Relaxed structures: R-3m RbYS2(0001) on F-43m InP(111)A

4 cells of RbYS2(0001) on 4 of InP(111)A, with [11-20] along [10-1]; the film is strained by +2.8% and +2.8% in the plane and −1.9% along its normal. The learned potential PET-MAD placed the film on the substrate, for up to three pairs of terminations. DFT then relaxed up to 6 Å on each side of the interface, with the rest of the substrate held and the rest of the film rigid, and the same atoms of each slab alone.

The interface (28 In, 28 P, 12 Rb, 24 S and 12 Y atoms), relaxed in r2SCAN+rVV10:
104
Lattice="8.3241 0 0 4.162 7.2089 0 0 0 60.48" pbc="T T F"
In 2.091 1.187 7.069
P 10.403 6.005 8.147
P 4.055 2.339 8.364
P 8.444 2.329 8.356
P 6.247 6.134 8.368
In 6.249 3.601 8.88
In 10.407 3.769 9.29
In 8.472 7.127 9.295
In 12.339 7.119 9.291
P 6.243 3.603 11.575
P 2.084 3.61 11.82
P 4.159 7.205 11.819
P 8.328 7.207 11.821
In 2.081 1.202 12.589
In 6.243 1.202 12.589
In 4.162 4.806 12.589
In 8.324 4.806 12.589
P 2.081 1.202 15.137
P 6.243 1.202 15.137
P 4.162 4.806 15.137
P 8.324 4.806 15.137
In 4.162 2.403 15.987
In 8.324 2.403 15.987
In 6.243 6.007 15.987
In 10.405 6.007 15.987
P 4.162 2.403 18.536
P 8.324 2.403 18.536
P 6.243 6.007 18.536
P 10.405 6.007 18.536
In 0 0 19.385
In 4.162 0 19.385
In 2.081 3.604 19.385
In 6.243 3.604 19.385
P 0 0 21.934
P 4.162 0 21.934
P 2.081 3.604 21.934
P 6.243 3.604 21.934
In 2.081 1.202 22.783
In 6.243 1.202 22.783
In 4.162 4.806 22.783
In 8.324 4.806 22.783
P 2.085 1.211 25.346
P 6.269 1.212 25.345
P 4.178 4.792 25.328
P 8.339 4.8 25.354
In 4.177 2.397 26.195
In 6.236 6.011 26.193
In 10.442 6.011 26.191
In 8.338 2.394 26.279
P 4.186 2.388 28.821
P 5.992 6.182 28.765
P 10.734 6.196 28.76
P 8.343 2.217 28.876
In 8.36 6.969 28.852
In 6.381 3.753 29.075
In 10.314 3.759 29.07
Rb 2.043 0.903 31.606
Rb 6.432 0.886 31.605
S 2.146 3.341 33.568
S 6.335 3.338 33.56
S 8.403 6.944 33.56
S 4.243 6.933 33.662
Y 4.244 2.163 34.994
Y 8.405 2.162 35.037
Y 6.332 5.71 34.99
Y 10.481 5.711 34.993
S 2.178 0.935 36.438
S 6.313 0.936 36.439
S 4.246 4.536 36.442
S 8.407 4.549 36.456
Rb 2.165 3.34 38.742
Rb 6.327 3.34 38.742
Rb 4.246 6.944 38.742
Rb 8.408 6.944 38.742
S 4.246 2.137 41.047
S 8.408 2.137 41.047
S 6.327 5.741 41.047
S 10.489 5.741 41.047
Y 2.166 0.937 42.478
Y 6.327 0.937 42.478
Y 4.246 4.542 42.478
Y 8.409 4.542 42.478
S 2.166 3.34 43.91
S 6.328 3.34 43.91
S 4.247 6.944 43.91
S 8.409 6.944 43.91
Rb 4.246 2.138 46.213
Rb 8.408 2.138 46.213
Rb 6.327 5.743 46.213
Rb 10.489 5.743 46.213
S 2.163 0.957 48.499
S 6.325 0.957 48.499
S 4.244 4.521 48.502
S 8.406 4.521 48.502
Y 4.242 6.917 49.909
Y 8.404 6.917 49.909
Y 2.162 3.361 49.967
Y 6.324 3.361 49.967
S 6.327 5.758 51.341
S 10.489 5.758 51.341
S 4.245 2.119 51.379
S 8.407 2.119 51.379
Rb 2.164 0.901 53.384
Rb 6.326 0.901 53.384

The strained slab of R-3m RbYS2(0001) alone (12 Rb, 24 S and 12 Y atoms), relaxed in r2SCAN+rVV10:
48
Lattice="8.3241 0 0 4.162 7.2089 0 0 0 35.84" pbc="T T F"
Rb 2.182 0.974 7.048
Rb 6.343 0.971 7.048
S 2.18 3.333 9.04
S 6.342 3.332 9.04
S 4.262 6.965 9.001
S 8.424 6.965 9.002
Y 6.344 5.718 10.422
Y 10.506 5.717 10.423
Y 4.263 2.17 10.479
Y 8.424 2.169 10.478
S 2.182 0.923 11.883
S 6.344 0.923 11.883
S 4.263 4.568 11.879
S 8.426 4.567 11.879
Rb 2.183 3.346 14.185
Rb 6.345 3.346 14.185
Rb 4.264 6.95 14.185
Rb 8.426 6.95 14.185
S 4.263 2.143 16.489
S 8.425 2.143 16.489
S 6.344 5.747 16.489
S 10.506 5.747 16.489
Y 2.183 0.943 17.921
Y 6.345 0.943 17.921
Y 4.264 4.548 17.921
Y 8.426 4.548 17.921
S 2.183 3.345 19.353
S 6.345 3.345 19.353
S 4.264 6.95 19.353
S 8.427 6.95 19.353
Rb 4.264 2.144 21.656
Rb 8.426 2.144 21.656
Rb 6.345 5.749 21.656
Rb 10.507 5.749 21.656
S 2.18 0.963 23.942
S 6.342 0.963 23.942
S 4.262 4.527 23.944
S 8.424 4.527 23.944
Y 2.179 3.367 25.409
Y 6.341 3.367 25.409
Y 4.26 6.923 25.352
Y 8.422 6.923 25.352
S 4.263 2.126 26.821
S 8.425 2.126 26.821
S 6.345 5.764 26.783
S 10.507 5.764 26.783
Rb 2.182 0.907 28.827
Rb 6.344 0.907 28.827

The interface (28 In, 28 P, 12 Rb, 24 S and 12 Y atoms), relaxed in r2SCAN+rVV10:
104
Lattice="8.3241 0 0 4.162 7.2089 0 0 0 61.44" pbc="T T F"
P 4.209 2.432 6.703
P 8.28 2.431 6.699
P 6.242 5.951 6.699
In 0.385 0.223 7.8
In 3.786 0.215 7.793
In 2.081 3.165 7.799
In 6.245 3.604 7.775
P 6.245 3.603 10.337
P 10.407 3.626 10.31
P 8.344 7.197 10.309
P 12.468 7.197 10.31
In 2.082 1.201 11.175
In 6.243 1.217 11.16
In 4.178 4.798 11.16
In 8.311 4.798 11.16
P 2.081 1.202 13.716
P 6.243 1.202 13.716
P 4.162 4.806 13.716
P 8.324 4.806 13.716
In 4.162 2.403 14.566
In 8.324 2.403 14.566
In 6.243 6.007 14.566
In 10.405 6.007 14.566
P 4.162 2.403 17.114
P 8.324 2.403 17.114
P 6.243 6.007 17.114
P 10.405 6.007 17.114
In 0 0 17.964
In 4.162 0 17.964
In 2.081 3.604 17.964
In 6.243 3.604 17.964
P 0 0 20.512
P 4.162 0 20.512
P 2.081 3.604 20.512
P 6.243 3.604 20.512
In 2.081 1.202 21.362
In 6.243 1.202 21.362
In 4.162 4.806 21.362
In 8.324 4.806 21.362
P 2.081 1.202 23.911
P 6.243 1.202 23.911
P 4.162 4.806 23.911
P 8.324 4.806 23.911
In 4.157 2.405 24.684
In 8.328 2.405 24.674
In 10.405 6.003 24.681
In 6.243 6.008 25.002
P 4.183 2.403 27.221
P 8.283 2.386 27.207
P 10.41 6.031 27.218
In 10.388 3.598 27.473
P 6.249 6.011 27.83
In 4.373 0.123 28.389
In 8.122 0.116 28.398
In 6.24 3.379 28.414
P 6.242 1.209 29.985
Rb 4.206 1.361 32.896
Rb 8.283 1.359 32.895
S 2.083 0.164 34.962
S 6.245 0.161 34.99
S 4.166 3.727 35.009
S 8.322 3.726 35.009
Y 2.083 2.566 36.412
Y 6.245 2.567 36.423
Y 4.167 6.127 36.363
Y 8.325 6.127 36.363
S 4.163 1.331 37.842
S 8.331 1.331 37.842
S 6.247 4.971 37.837
S 10.409 4.968 37.833
Rb 2.084 0.148 40.13
Rb 6.246 0.148 40.13
Rb 4.165 3.752 40.13
Rb 8.327 3.752 40.13
S 2.084 2.549 42.434
S 6.246 2.549 42.434
S 4.165 6.154 42.434
S 8.327 6.154 42.434
Y 4.166 1.35 43.866
Y 8.328 1.35 43.866
Y 6.247 4.954 43.866
Y 10.409 4.954 43.866
S 2.085 0.147 45.298
S 6.247 0.147 45.298
S 4.166 3.752 45.298
S 8.328 3.752 45.298
Rb 2.084 2.551 47.601
Rb 6.246 2.551 47.601
Rb 4.165 6.155 47.601
Rb 8.327 6.155 47.601
S 4.163 1.369 49.887
S 8.325 1.369 49.887
S 6.244 4.933 49.889
S 10.406 4.933 49.889
Y 2.08 0.121 51.297
Y 6.242 0.121 51.297
Y 4.162 3.774 51.354
Y 8.324 3.774 51.354
S 4.165 6.17 52.728
S 8.327 6.17 52.728
S 2.083 2.532 52.766
S 6.245 2.532 52.766
Rb 4.164 1.314 54.772
Rb 8.326 1.314 54.772
